Crystal record: CaWS4 (P2/c)

CaWS4 was derived from SrWO4 (P2/c; itself a constructed crystal) by replacing Sr by Ca, then replacing O by S.

We optimised the atoms and lattice with plane-wave HSE06 in VASP, keeping the symmetry. For comparison we relaxed it with r2SCAN (VASP) and the machine-learned potential PET-MAD-S 1.6.

Computing times, on virtual CPUs of a shared AMD EPYC server
Method | k-points | One run
HSE06 (VASP) | 3×3×3 | 19 min on 16 CPUs
r2SCAN (VASP) | 4×4×4 | 3.5 min on 2 CPUs
SCAN (VASP) | 4×4×4 | 7.1 min on 2 CPUs
mBEEF (VASP) | 4×4×4 | 5.4 min on 2 CPUs
r2SCAN0 (VASP) | 2×2×2 | 4.2 min on 8 CPUs
PET-MAD-S 1.6 | n/a | under 1 s on 1 CPU
One run is the wall time to compute the 12-atom cell from scratch, at fixed geometry with those k-points, plus any analysis of its bands, orbitals and charges, which differs between methods. Semilocal runs correct the energies, forces and stresses of HSE06 (VASP) for a coarse k-mesh, and a single run's time leaves them out.

Spin-orbit coupling is left out of the properties listed below, though the crystal holds W. The formation energy's elemental references include the S8 molecule. The HSE06 k-mesh is coarse, which can put its gap about 0.05 eV off.

data_CaWS4
_symmetry_space_group_name_H-M 'P2/c'
_symmetry_Int_Tables_number 13
_cell_length_a 6.358
_cell_length_b 6.721
_cell_length_c 6.39
_cell_angle_alpha 90
_cell_angle_beta 102.94
_cell_angle_gamma 90
loop_
_atom_site_label
_atom_site_fract_x
_atom_site_fract_y
_atom_site_fract_z
S1 0.2414 0.1036 0.1361
S2 0.2904 0.5799 0.0061
Ca1 0 0.7275 0.25
W1 0.5 0.3211 0.25

Property | Method and value
Band gap (eV) | HSE06 gives 1.08, r2SCAN gives 0.57
Formation energy (eV/atom) | HSE06 gives −0.907, r2SCAN gives −1.059
Volume per atom (Å³) | HSE06 gives 22.18, r2SCAN gives 22.20, PET-MAD-S 1.6 gives 22.09
Bulk modulus (GPa) | PET-MAD-S 1.6 gives 52

In HSE06 the gap is indirect; the valence edge is mainly S p. r2SCAN0 typically makes a semiconductor's gap 0.7 eV too wide. The hybrid r2SCAN0 in the program VASP disagrees on the band gap, giving 1.95 eV. PBEsol in the program VASP disagrees on the band gap, giving 0.21 eV.

At 0 K, PET-MAD-S 1.6 finds no imaginary vibration at the zone centre.